Relaxed crystal structures

K4Cu3O4 (Immm), relaxed in r2SCAN:
{"group": "Immm", "cell": {"a": 6.3, "b": 11.471, "c": 7.957}, "sites": [["Cu", "2a", 0, 0, 0], ["Cu", "4h", 0.5, 0.1065, 0], ["O", "8n", 0.2176, 0.1284, 0], ["K", "8l", 0, 0.2014, 0.2427]]}

K8Cu3O8 (C2/m), relaxed in r2SCAN:
{"group": "C2/m", "cell": {"a": 12.008, "b": 8.173, "c": 8.384, "beta": 111.24}, "sites": [["Cu", "2a", 0, 0, 0], ["Cu", "4g", 0, 0.3346, 0], ["O", "8j", 0.1134, 0.1753, 0.0701], ["O", "4i", 0.6073, 0, 0.0813], ["O", "2c", 0, 0, 0.5], ["O", "2d", 0, 0.5, 0.5], ["K", "8j", 0.0859, 0.2531, 0.3789], ["K", "4i", 0.8329, 0, 0.1963], ["K", "4i", 0.3141, 0, 0.1934]]}

K8Cu3O8 (P-1), relaxed in r2SCAN:
{"group": "P-1", "cell": {"a": 7.596, "b": 6.825, "c": 7.347, "alpha": 99.79, "beta": 103.78, "gamma": 57.97}, "sites": [["Cu", "1a", 0, 0, 0], ["Cu", "2i", 0.234, 0.0174, 0.7547], ["O", "2i", 0.9957, 0.2291, 0.8651], ["O", "2i", 0.234, 0.7958, 0.8764], ["O", "2i", 0.2019, 0.2402, 0.6171], ["O", "2i", 0.4828, 0.7914, 0.6729], ["K", "2i", 0.399, 0.9026, 0.3364], ["K", "2i", 0.0637, 0.3749, 0.2392], ["K", "2i", 0.3548, 0.3954, 0.0135], ["K", "2i", 0.7716, 0.3776, 0.4892]]}
